Relaxed point defects in TiGeTe4 (Cmc21)

Each is one defect in a periodic cell, named by the atoms that it adds and removes. Nearby atoms may have rearranged, and its site needn't be the most stable one. Unless it was free, the lattice is the bulk crystal's, which may come from another functional.

Ge in place of one Te atom (Ge9Te31Ti8, charge +1, atomic moments summing to 0.8 μB), loosely relaxed in r2SCAN+rVV10:
48
Lattice="5.859 8.0029 0 3.906 0 10.8593 9.7649 -8.0029 0" pbc="T T T"
Ti 13.69 -2.458 0.032
Ti 9.791 -2.436 0.025
Ti 5.941 -2.559 0.061
Ti 7.75 5.416 0.06
Te 7.716 -0.35 0.39
Te 11.743 -0.337 0.39
Te 5.985 7.644 0.368
Te 7.903 -4.449 0.786
Te 11.751 -4.387 0.805
Ge 3.914 -0.41 0.825
Te 5.834 3.515 0.805
Te 9.808 3.497 0.84
Te 7.878 6.122 2.841
Te 5.779 -1.886 2.862
Te 9.742 -1.916 2.929
Te 13.679 -1.923 2.933
Te 9.718 -6.35 3.422
Ge 7.828 -3.739 3.382
Ge 11.694 -3.706 3.422
Te 11.658 1.64 3.429
Ge 5.805 4.251 3.395
Ge 9.748 4.271 3.421
Te 7.766 1.619 3.467
Te 3.865 1.694 3.46
Ti 11.688 -5.517 5.441
Ti 9.742 2.468 5.439
Ti 13.639 2.465 5.432
Ti 5.859 2.469 5.464
Te 3.924 0.4 5.833
Te 11.733 0.371 5.816
Te 15.646 0.38 5.812
Te 7.829 0.37 5.866
Te 9.741 -3.599 6.226
Te 13.679 -3.608 6.233
Te 11.724 4.384 6.245
Te 7.811 4.393 6.253
Te 11.706 -6.029 8.358
Te 5.851 1.937 8.406
Te 9.756 1.935 8.376
Te 13.669 1.942 8.36
Ge 9.743 -4.275 8.837
Ge 11.734 3.698 8.845
Ge 13.683 -4.283 8.855
Te 11.762 -1.661 8.878
Te 15.682 -1.65 8.875
Ge 7.817 3.703 8.864
Te 9.804 6.31 8.871
Te 7.827 -1.531 9.231

Ge in place of one Te atom (Ge9Te31Ti8, charge -1, atomic moments summing to 0.8 μB), relaxed in r2SCAN+rVV10:
48
Lattice="5.859 8.0029 0 3.906 0 10.8593 9.7649 -8.0029 0" pbc="T T T"
Ti 5.822 -2.475 0.032
Ti 9.756 -2.427 0.018
Ti 13.721 -2.437 0.021
Ti 7.867 5.521 0.038
Te 7.747 -0.353 0.388
Te 11.733 -0.352 0.401
Te 5.945 7.658 0.374
Ge 3.923 -0.522 0.604
Te 7.858 -4.38 0.804
Te 11.76 -4.349 0.799
Te 9.802 3.511 0.829
Te 5.892 3.611 0.808
Te 5.804 -1.908 2.914
Te 7.85 6.093 2.915
Te 9.744 -1.922 2.963
Te 13.68 -1.921 2.965
Te 9.719 -6.339 3.404
Ge 7.78 -3.694 3.415
Ge 11.709 -3.69 3.418
Te 3.882 1.653 3.414
Te 11.663 1.654 3.415
Ge 5.855 4.295 3.421
Ge 9.747 4.284 3.414
Te 7.777 1.644 3.451
Ti 11.703 -5.521 5.413
Ti 5.837 2.473 5.446
Ti 9.737 2.467 5.434
Ti 13.649 2.475 5.417
Te 3.9 0.413 5.826
Te 11.726 0.374 5.806
Te 15.634 0.388 5.792
Te 7.803 0.37 5.861
Te 9.75 -3.615 6.224
Te 13.663 -3.61 6.242
Te 11.709 4.382 6.229
Te 7.806 4.385 6.252
Te 11.694 -6.007 8.36
Te 5.843 1.971 8.403
Te 9.759 1.96 8.386
Te 13.668 1.968 8.354
Ge 9.724 -4.231 8.847
Ge 13.661 -4.261 8.866
Te 11.728 -1.616 8.85
Te 15.676 -1.626 8.865
Ge 7.826 3.723 8.873
Ge 11.746 3.751 8.852
Te 9.825 6.368 8.85
Te 7.829 -1.513 9.005

Te in place of one Ti atom (Ge8Te33Ti7, charge -2), loosely relaxed in r2SCAN+rVV10:
48
Lattice="5.859 8.0029 0 3.906 0 10.8593 9.7649 -8.0029 0" pbc="T T T"
Ti 7.828 5.511 0.048
Te 7.583 -0.353 0.21
Te 11.912 -0.262 0.262
Te 5.926 7.701 0.324
Te 3.833 -0.369 0.461
Te 9.826 -2.369 0.607
Te 5.882 3.601 0.794
Te 9.794 3.559 0.843
Te 7.729 -4.407 0.856
Te 11.925 -4.405 0.853
Te 13.712 -1.908 2.939
Te 5.813 -1.907 3.019
Te 7.809 6.087 2.971
Te 3.905 1.82 3.295
Te 9.739 -6.335 3.389
Te 7.801 1.621 3.401
Te 11.691 1.638 3.428
Ge 5.833 4.27 3.416
Ge 11.882 -3.785 3.458
Ge 7.704 -3.746 3.493
Te 9.761 -1.966 3.471
Ge 9.727 4.318 3.454
Ti 11.829 -5.644 5.408
Ti 5.761 2.395 5.405
Ti 13.627 2.382 5.45
Ti 9.737 2.454 5.432
Te 11.656 0.331 5.846
Te 15.65 0.313 5.756
Te 7.744 0.417 5.839
Te 3.898 0.394 6.088
Te 9.759 -3.771 6.223
Te 13.674 -3.587 6.183
Te 7.79 4.362 6.218
Te 11.72 4.321 6.277
Te 11.756 -6.022 8.337
Te 9.705 1.935 8.375
Te 13.659 1.873 8.375
Te 5.803 2.004 8.389
Te 11.491 -1.618 8.638
Te 15.967 -1.478 8.658
Ge 13.605 -4.067 8.842
Ge 7.787 3.735 8.84
Ge 9.734 -4.332 8.91
Te 7.754 -1.692 8.901
Ge 11.715 3.627 8.912
Te 9.93 6.245 8.876
Ti 7.993 5.598 10.811
Ti 9.611 -2.434 10.855

Te in place of one Ti atom (Ge8Te33Ti7, charge -4), loosely relaxed in r2SCAN+rVV10:
48
Lattice="5.859 8.0029 0 3.906 0 10.8593 9.7649 -8.0029 0" pbc="T T T"
Te 7.579 -0.215 0.268
Te 11.96 -0.166 0.273
Te 5.937 7.681 0.289
Te 3.84 -0.356 0.393
Te 9.768 -2.207 0.699
Te 11.849 -4.314 0.814
Te 5.853 3.61 0.767
Te 9.767 3.583 0.811
Te 7.752 -4.347 0.873
Te 13.712 -1.887 2.933
Te 7.794 6.102 2.918
Te 5.803 -1.912 3.003
Te 11.738 1.848 3.276
Te 3.923 1.85 3.253
Te 9.753 -6.337 3.378
Ge 11.874 -3.761 3.445
Te 7.824 1.613 3.358
Ge 5.826 4.286 3.39
Ge 9.742 4.298 3.417
Ge 7.663 -3.773 3.496
Te 9.812 -1.91 3.568
Ti 11.851 -5.635 5.397
Ti 13.565 2.301 5.409
Ti 5.764 2.396 5.374
Ti 9.851 2.393 5.376
Te 15.666 0.3 5.73
Te 7.75 0.428 5.798
Te 3.905 0.393 6.09
Te 11.682 0.356 6.082
Te 9.765 -3.828 6.232
Te 13.679 -3.591 6.182
Te 7.81 4.313 6.175
Te 11.732 4.341 6.259
Te 11.767 -6.026 8.337
Te 9.714 1.928 8.347
Te 5.818 1.968 8.338
Te 13.634 1.847 8.35
Te 15.91 -1.464 8.698
Te 11.435 -1.75 8.835
Ge 7.784 3.727 8.818
Te 9.879 6.197 8.822
Ge 13.644 -4.091 8.869
Te 7.731 -1.702 8.856
Ge 11.708 3.627 8.882
Ge 9.716 -4.38 8.95
Ti 17.729 -2.384 10.788
Ti 9.637 -2.44 10.856
Ti 11.706 5.52 10.857

Te in place of one Ti atom (Ge8Te33Ti7, charge -6), loosely relaxed in r2SCAN+rVV10:
48
Lattice="5.859 8.0029 0 3.906 0 10.8593 9.7649 -8.0029 0" pbc="T T T"
Ti 5.697 -2.41 0.011
Te 11.974 -0.169 0.244
Te 5.935 7.685 0.291
Te 3.851 -0.321 0.384
Te 7.554 -0.166 0.364
Te 9.726 -2.157 0.698
Te 5.862 3.633 0.743
Te 11.829 -4.279 0.817
Te 9.761 3.576 0.785
Te 7.744 -4.316 0.884
Te 13.703 -1.866 2.909
Te 7.806 6.071 2.908
Te 5.768 -1.918 3.018
Te 3.929 1.879 3.243
Te 7.803 1.804 3.263
Te 11.739 1.822 3.265
Te 9.762 -6.32 3.361
Ge 5.85 4.241 3.359
Ge 9.687 4.198 3.404
Ge 7.634 -3.747 3.511
Ge 11.85 -3.708 3.451
Te 9.767 -1.864 3.611
Ti 11.874 -5.606 5.384
Ti 5.872 2.317 5.357
Ti 9.787 2.265 5.365
Ti 13.571 2.316 5.397
Te 15.686 0.305 5.71
Te 13.731 -3.612 6.147
Te 11.733 0.32 6.079
Te 3.916 0.395 6.053
Te 7.842 0.386 6.111
Te 9.778 -3.81 6.227
Te 7.828 4.304 6.184
Te 11.694 4.275 6.244
Te 11.786 -6.015 8.316
Te 9.693 1.862 8.343
Te 13.635 1.856 8.332
Te 5.78 1.989 8.34
Te 15.908 -1.458 8.656
Ge 13.629 -4.067 8.836
Te 7.726 -1.912 8.849
Ge 7.793 3.699 8.815
Te 9.898 6.224 8.825
Te 11.41 -1.677 8.886
Ge 11.694 3.619 8.893
Ge 9.702 -4.363 8.967
Ti 17.726 -2.383 10.775
Ti 11.772 5.535 10.854

Te in place of one Ti atom (Ge8Te33Ti7, charge -5, atomic moments summing to 0.7 μB), relaxed in r2SCAN+rVV10:
48
Lattice="5.859 8.0029 0 3.906 0 10.8593 9.7649 -8.0029 0" pbc="T T T"
Ti 7.874 5.536 0.019
Te 11.956 -0.202 0.241
Te 7.551 -0.23 0.316
Te 5.924 7.704 0.303
Te 3.846 -0.319 0.391
Te 9.759 -2.193 0.692
Te 11.854 -4.31 0.817
Te 5.878 3.63 0.757
Te 9.783 3.572 0.801
Te 7.745 -4.332 0.861
Te 13.704 -1.88 2.912
Te 7.812 6.07 2.934
Te 5.779 -1.904 3.011
Te 11.705 1.708 3.345
Te 7.802 1.816 3.276
Te 3.933 1.861 3.253
Te 9.746 -6.322 3.36
Ge 11.874 -3.741 3.442
Ge 5.859 4.231 3.369
Ge 9.669 4.219 3.421
Ge 7.642 -3.733 3.501
Te 9.742 -1.917 3.603
Ti 11.871 -5.62 5.38
Ti 5.868 2.317 5.369
Ti 9.722 2.31 5.391
Ti 13.594 2.361 5.413
Te 15.674 0.315 5.715
Te 11.715 0.313 5.938
Te 13.721 -3.616 6.149
Te 3.915 0.393 6.066
Te 7.829 0.388 6.123
Te 9.782 -3.796 6.214
Te 7.812 4.335 6.203
Te 11.691 4.277 6.251
Te 11.782 -6.013 8.306
Te 13.655 1.882 8.349
Te 9.689 1.883 8.354
Te 5.773 1.994 8.358
Te 15.933 -1.463 8.647
Ge 13.617 -4.061 8.832
Te 11.427 -1.578 8.759
Ge 7.786 3.708 8.823
Ge 9.725 -4.342 8.948
Te 7.729 -1.884 8.861
Ge 11.695 3.627 8.91
Te 9.917 6.234 8.852
Ti 17.738 -2.392 10.787
Ti 9.6 -2.403 10.851

Te in place of one Ge atom (Ge7Te33Ti8, charge +2), loosely relaxed in r2SCAN+rVV10:
48
Lattice="5.859 8.0029 0 3.906 0 10.8593 9.7649 -8.0029 0" pbc="T T T"
Ti 13.683 -2.458 0.027
Ti 9.813 -2.448 0.029
Ti 7.81 5.544 0.042
Ti 5.871 -2.392 0.127
Te 11.734 -0.377 0.41
Te 5.883 7.609 0.42
Te 3.916 -0.377 0.468
Te 7.834 -0.378 0.474
Te 11.758 -4.394 0.82
Te 5.902 3.61 0.831
Te 7.869 -4.345 0.852
Te 9.811 3.644 0.865
Te 9.772 -1.927 3.038
Te 13.659 -1.925 2.991
Te 7.789 6.085 3.001
Te 5.842 -1.885 3.062
Te 9.722 -6.354 3.406
Ge 11.728 -3.706 3.425
Te 7.78 1.665 3.43
Te 11.669 1.657 3.448
Ge 5.841 4.313 3.445
Ge 7.776 -3.662 3.459
Te 3.877 1.634 3.453
Ge 9.739 4.347 3.499
Ti 11.717 -5.562 5.407
Ti 5.85 2.463 5.435
Ti 9.735 2.466 5.445
Ti 13.626 2.457 5.399
Te 3.939 0.329 5.83
Te 11.675 0.338 5.813
Te 7.812 0.37 5.807
Te 15.622 0.354 5.775
Te 9.76 -3.64 6.147
Te 13.657 -3.626 6.244
Te 7.797 4.37 6.262
Te 11.716 4.379 6.252
Te 11.824 -6.156 8.274
Te 13.531 1.852 8.257
Te 5.865 1.939 8.382
Te 9.736 1.942 8.384
Te 9.763 -4.343 8.91
Ge 13.727 -4.275 8.857
Te 7.824 -1.601 8.901
Te 11.795 -1.6 8.898
Te 15.684 -1.642 8.858
Ge 7.811 3.711 8.887
Ge 11.661 3.724 8.87
Te 9.785 6.347 8.869

Te in place of one Ge atom (Ge7Te33Ti8, charge -2), relaxed in r2SCAN+rVV10:
48
Lattice="5.859 8.0029 0 3.906 0 10.8593 9.7649 -8.0029 0" pbc="T T T"
Ti 9.729 -2.435 0.047
Ti 13.708 -2.438 0.012
Ti 7.866 5.568 0.035
Ti 5.861 -2.332 0.115
Te 11.709 -0.373 0.4
Te 5.87 7.634 0.378
Te 3.863 -0.32 0.526
Te 7.827 -0.296 0.467
Te 11.739 -4.344 0.803
Te 5.901 3.657 0.823
Te 7.823 -4.338 0.866
Te 9.785 3.662 0.874
Te 13.644 -1.906 2.978
Te 7.805 6.137 2.992
Te 5.846 -1.871 3.074
Te 9.762 -1.896 3.069
Te 9.747 -6.379 3.325
Te 11.657 1.825 3.3
Te 3.995 1.885 3.3
Ge 11.723 -3.706 3.411
Te 7.814 1.689 3.434
Ge 5.824 4.328 3.438
Ge 7.763 -3.68 3.475
Ge 9.763 4.351 3.479
Ti 11.786 -5.625 5.317
Ti 13.587 2.363 5.34
Ti 5.796 2.456 5.425
Ti 9.824 2.474 5.431
Te 15.606 0.311 5.686
Te 7.813 0.367 5.789
Te 3.828 0.456 6.055
Te 11.756 0.458 6.05
Te 7.808 4.36 6.234
Te 9.76 -3.811 6.272
Te 13.641 -3.608 6.253
Te 11.757 4.381 6.275
Te 11.966 -6.36 8.153
Te 13.394 1.62 8.163
Te 5.891 1.971 8.387
Te 9.711 1.97 8.396
Te 15.643 -1.638 8.845
Ge 13.673 -4.331 8.851
Te 7.881 -1.581 8.94
Ge 7.811 3.744 8.875
Ge 11.732 3.651 8.877
Te 9.846 6.238 8.897
Te 11.708 -1.732 8.993
Te 9.743 -4.482 9.062

Te in place of one Ge atom (Ge7Te33Ti8, charge -4), loosely relaxed in r2SCAN+rVV10:
48
Lattice="5.859 8.0029 0 3.906 0 10.8593 9.7649 -8.0029 0" pbc="T T T"
Ti 9.761 -2.434 0.028
Ti 13.713 -2.435 0.015
Ti 5.851 -2.307 0.113
Ti 7.816 5.61 0.055
Te 11.719 -0.338 0.358
Te 3.844 -0.279 0.539
Te 7.828 -0.258 0.456
Te 5.826 7.622 0.517
Te 7.822 -4.311 0.831
Te 11.727 -4.321 0.785
Te 5.913 3.651 0.839
Te 9.777 3.702 0.875
Te 13.643 -1.9 2.972
Te 7.791 6.154 3.038
Te 5.855 -1.875 3.069
Te 9.759 -1.899 3.05
Te 9.796 -6.145 3.21
Te 11.67 1.806 3.272
Te 3.979 1.868 3.299
Ge 7.793 -3.715 3.447
Ge 11.682 -3.739 3.399
Te 7.815 1.686 3.44
Ge 5.809 4.33 3.452
Ge 9.764 4.368 3.488
Ti 11.681 -5.696 5.294
Ti 13.699 2.299 5.283
Ti 5.77 2.433 5.433
Ti 9.859 2.464 5.428
Te 7.823 0.358 5.798
Te 15.575 0.317 5.867
Te 11.792 0.446 6.03
Te 3.79 0.43 6.055
Te 13.628 -3.646 6.241
Te 7.804 4.321 6.236
Te 9.775 -3.791 6.26
Te 11.786 4.342 6.258
Te 13.455 1.613 8.129
Te 11.935 -6.406 8.15
Te 5.877 1.95 8.395
Te 9.736 1.975 8.385
Ge 13.645 -4.362 8.845
Te 15.647 -1.723 8.867
Ge 7.815 3.727 8.885
Ge 11.758 3.662 8.881
Te 9.863 6.197 8.924
Te 11.714 -1.696 8.99
Te 7.857 -1.539 8.953
Te 9.755 -4.445 9.053

Te in place of one Ge atom (Ge7Te33Ti8, charge -6), relaxed in r2SCAN+rVV10:
48
Lattice="5.859 8.0029 0 3.906 0 10.8593 9.7649 -8.0029 0" pbc="T T T"
Ti 9.724 -2.405 0.047
Ti 13.712 -2.416 0.008
Ti 5.861 -2.29 0.136
Ti 7.852 5.611 0.054
Te 11.692 -0.313 0.353
Te 3.844 -0.242 0.506
Te 5.819 7.638 0.509
Te 7.784 -0.283 0.583
Te 7.822 -4.319 0.844
Te 11.72 -4.3 0.781
Te 5.9 3.678 0.81
Te 9.761 3.712 0.867
Te 13.644 -1.894 2.966
Te 7.796 6.145 3.029
Te 5.852 -1.864 3.08
Te 9.747 -1.881 3.075
Te 9.799 -6.132 3.2
Te 11.663 1.789 3.264
Te 3.994 1.86 3.274
Te 7.86 1.93 3.311
Ge 11.688 -3.714 3.402
Ge 5.848 4.304 3.427
Ge 7.773 -3.706 3.459
Ge 9.725 4.316 3.484
Ti 11.685 -5.683 5.282
Ti 13.691 2.293 5.28
Ti 5.887 2.379 5.384
Ti 9.749 2.366 5.406
Te 15.575 0.312 5.849
Te 3.795 0.435 6.026
Te 7.769 0.393 6.038
Te 11.791 0.419 6.034
Te 13.662 -3.675 6.221
Te 11.759 4.293 6.238
Te 9.766 -3.817 6.25
Te 7.825 4.349 6.254
Te 11.941 -6.393 8.134
Te 13.45 1.595 8.132
Te 5.897 1.945 8.362
Te 9.732 1.946 8.39
Ge 13.654 -4.34 8.837
Te 15.648 -1.725 8.87
Ge 7.834 3.726 8.889
Ge 11.75 3.657 8.87
Te 9.884 6.191 8.904
Te 11.748 -1.732 8.999
Te 7.876 -1.644 8.988
Te 9.748 -4.44 9.079

Te in place of one Ge atom (Ge7Te33Ti8, charge +1, atomic moments summing to 0.8 μB), relaxed in r2SCAN+rVV10:
48
Lattice="5.859 8.0029 0 3.906 0 10.8593 9.7649 -8.0029 0" pbc="T T T"
Ti 9.793 -2.436 0.045
Ti 13.677 -2.442 0.022
Ti 7.825 5.535 0.024
Ti 5.927 -2.374 0.11
Te 3.92 -0.369 0.435
Te 11.742 -0.351 0.403
Te 5.891 7.608 0.41
Te 7.862 -0.33 0.469
Te 11.766 -4.375 0.827
Te 5.9 3.623 0.828
Te 7.882 -4.354 0.875
Te 9.813 3.65 0.865
Te 13.651 -1.914 2.991
Te 7.792 6.094 2.981
Te 5.857 -1.875 3.052
Te 9.773 -1.914 3.063
Te 9.719 -6.354 3.404
Ge 11.716 -3.698 3.443
Te 3.882 1.647 3.437
Te 7.774 1.684 3.421
Te 11.646 1.701 3.391
Ge 5.839 4.331 3.441
Ge 7.778 -3.661 3.48
Ge 9.757 4.358 3.483
Ti 11.723 -5.572 5.412
Ti 13.602 2.432 5.383
Ti 5.848 2.478 5.431
Ti 9.749 2.48 5.426
Te 3.945 0.346 5.82
Te 15.634 0.326 5.761
Te 7.821 0.379 5.792
Te 11.703 0.415 5.865
Te 9.749 -3.711 6.246
Te 13.649 -3.621 6.246
Te 7.796 4.388 6.251
Te 11.714 4.389 6.255
Te 13.406 1.701 8.191
Te 11.856 -6.163 8.275
Te 5.865 1.948 8.378
Te 9.705 1.954 8.376
Ge 13.72 -4.273 8.864
Te 7.863 -1.627 8.886
Te 11.772 -1.645 8.941
Te 15.668 -1.628 8.861
Ge 7.799 3.73 8.877
Ge 11.678 3.677 8.857
Te 9.804 6.34 8.864
Te 9.736 -4.457 9.022

Te in place of one Ge atom (Ge7Te33Ti8, charge -1, atomic moments summing to 0.7 μB), loosely relaxed in r2SCAN+rVV10:
48
Lattice="5.859 8.0029 0 3.906 0 10.8593 9.7649 -8.0029 0" pbc="T T T"
Ti 9.75 -2.46 0.034
Ti 13.71 -2.446 0.014
Ti 7.854 5.562 0.038
Ti 5.828 -2.337 0.1
Te 11.706 -0.372 0.38
Te 7.816 -0.333 0.445
Te 5.869 7.633 0.395
Te 3.856 -0.327 0.505
Te 11.743 -4.359 0.804
Te 5.898 3.648 0.826
Te 7.818 -4.34 0.876
Te 9.792 3.65 0.887
Te 13.641 -1.917 2.977
Te 7.807 6.134 2.993
Te 5.838 -1.856 3.069
Te 9.762 -1.901 3.054
Te 3.987 1.872 3.309
Te 9.726 -6.368 3.352
Ge 11.725 -3.719 3.414
Te 7.805 1.694 3.423
Te 11.655 1.737 3.375
Ge 5.822 4.326 3.438
Ge 7.776 -3.643 3.486
Ge 9.748 4.371 3.499
Ti 11.786 -5.624 5.328
Ti 13.608 2.425 5.374
Ti 5.801 2.457 5.423
Ti 9.773 2.487 5.435
Te 15.604 0.32 5.715
Te 7.798 0.371 5.779
Te 11.718 0.433 5.919
Te 3.839 0.457 6.033
Te 7.797 4.376 6.245
Te 9.783 -3.791 6.293
Te 13.644 -3.615 6.259
Te 11.736 4.394 6.269
Te 12.001 -6.388 8.15
Te 13.449 1.732 8.194
Te 5.908 1.954 8.388
Te 9.731 1.956 8.38
Ge 13.691 -4.353 8.85
Te 15.649 -1.658 8.844
Te 11.735 -1.688 8.935
Te 7.868 -1.583 8.928
Ge 7.821 3.73 8.879
Ge 11.709 3.685 8.877
Te 9.837 6.251 8.908
Te 9.776 -4.505 9.085
